Relaxed crystal structures

Ba3Am2O5Te (Pmmm), relaxed in r2SCAN:
{"group": "Pmmm", "cell": {"a": 4.454, "b": 4.499, "c": 12.28}, "sites": [["Ba", "1a", 0, 0, 0], ["Ba", "2q", 0, 0, 0.3411], ["Am", "2t", 0.5, 0.5, 0.18], ["O", "1f", 0.5, 0.5, 0], ["O", "2r", 0, 0.5, 0.2241], ["O", "2s", 0.5, 0, 0.1851], ["Te", "1h", 0.5, 0.5, 0.5]]}

Ba10O (P-4), relaxed in r2SCAN:
{"group": "P-4", "cell": {"a": 10.304, "c": 6.652}, "sites": [["Ba", "4h", 0.1777, 0.9101, 0.2183], ["Ba", "4h", 0.4116, 0.296, 0.2507], ["Ba", "2g", 0, 0.5, 0.2589], ["O", "1a", 0, 0, 0]]}

NaBa2O (Cmme), relaxed in HSE06:
{"group": "Cmme", "cell": {"a": 6.562, "b": 15.502, "c": 7.117}, "sites": [["Ba", "8m", 0, 0.0854, 0.1866], ["Na", "4g", 0, 0.25, 0.6804], ["O", "4a", 0.25, 0, 0]]}

Ba6Sr4O (P-4), relaxed in r2SCAN:
{"group": "P-4", "cell": {"a": 10.082, "c": 6.227}, "sites": [["Sr", "4h", 0.1701, 0.9103, 0.2189], ["Ba", "4h", 0.4135, 0.2887, 0.2507], ["Ba", "2g", 0, 0.5, 0.264], ["O", "1a", 0, 0, 0]]}

Ba10O (P-4), no spin, relaxed in r2SCAN:
{"group": "P-4", "cell": {"a": 10.287, "c": 6.532}, "sites": [["Ba", "4h", 0.178, 0.9095, 0.2181], ["Ba", "4h", 0.4115, 0.2953, 0.2503], ["Ba", "2g", 0, 0.5, 0.2618], ["O", "1a", 0, 0, 0]]}
